Relaxed surfaces of Sc2Se4CuLi (Pm)

Miller indices refer to the conventional cell with roughly a = 6.7 Å, b = 3.9 Å, c = 6.4 Å, beta = 90.2°. A slab's termination, or an adsorbate's site, needn't be the most stable one. Unless it was free, the lattice is the bulk crystal's, which may come from another functional.

A (001) slab (4 Cu, 4 Li, 8 Sc and 16 Se atoms), relaxed in r2SCAN+rVV10 with the first 10 atoms held:
32
Lattice="6.7277 0 0 0 7.7832 0 0 0 27.8879" pbc="T T F"
Se 4.533 0 11.664
Se 4.533 3.892 11.664
Li 1.235 1.946 13.944
Li 1.235 5.837 13.944
Cu 4.552 0 14.073
Cu 4.552 3.892 14.073
Se 5.678 1.946 15.023
Se 5.678 5.837 15.023
Se 2.331 0 15.073
Se 2.331 3.892 15.073
Li 1.32 5.837 7.413
Cu 4.524 0.015 8.332
Cu 4.524 3.877 8.332
Se 5.79 1.946 8.444
Se 5.756 5.837 8.392
Se 2.232 0.028 8.527
Se 2.232 3.863 8.527
Sc 0.047 0.026 10.211
Sc 3.42 1.946 10.192
Sc 0.047 3.866 10.211
Sc 3.366 5.837 10.211
Se 1.18 1.946 11.558
Se 1.137 5.837 11.55
Sc 3.474 1.946 16.544
Sc 3.438 5.837 16.738
Sc 0.08 3.908 16.777
Sc 0.08 7.767 16.777
Se 4.542 0.037 18.142
Se 1.247 1.946 18.134
Se 4.542 3.855 18.142
Se 1.201 5.837 18.14
Li 3.432 1.946 19.471

A (001) slab (2 Cu, 2 Li, 4 Sc and 8 Se atoms), relaxed in r2SCAN+rVV10 with the first 5 atoms held:
16
Lattice="3.8916 0 0 0 6.7277 0 0 0 27.7593" pbc="T T F"
Se 0 4.533 11.536
Li 1.946 1.235 13.815
Cu 0 4.552 13.944
Se 0 2.331 14.945
Se 1.946 5.678 14.895
Cu 0 4.508 8.17
Se 1.946 5.751 8.349
Se 0 2.226 8.454
Sc 0 0.069 10.05
Sc 1.946 3.353 10.017
Se 1.946 1.145 11.471
Sc 1.946 3.465 16.377
Sc 0 0.089 16.61
Se 1.946 1.243 18.029
Se 0 4.535 18.056
Li 1.946 3.428 19.248

A (101) slab (3 Cu, 3 Li, 6 Sc and 12 Se atoms), relaxed in r2SCAN+rVV10 with the first 8 atoms held:
24
Lattice="3.8916 0 0 0 9.367 0 0 0 27.2653" pbc="T T F"
Se 1.946 7.102 12.114
Cu 0 5.632 12.209
Sc 0 9.043 12.551
Se 1.946 1.445 12.734
Li 1.946 3.152 14.417
Se 0 4.725 14.471
Sc 1.946 6.647 14.835
Se 0 8.467 15.151
Se 1.946 2.652 7.333
Se 1.946 6.271 7.678
Cu 0 1.583 8.02
Sc 0 4.629 7.994
Li 1.946 7.792 9.567
Se 0 0.116 9.824
Sc 1.946 2.098 10.171
Se 0 3.933 10.528
Se 1.946 2.182 16.677
Cu 0 0.64 17.028
Sc 0 4.188 17.218
Se 1.946 5.955 17.417
Li 1.946 7.762 19.042
Sc 1.946 1.809 19.226
Se 0 9.282 19.332
Se 0 3.529 19.754
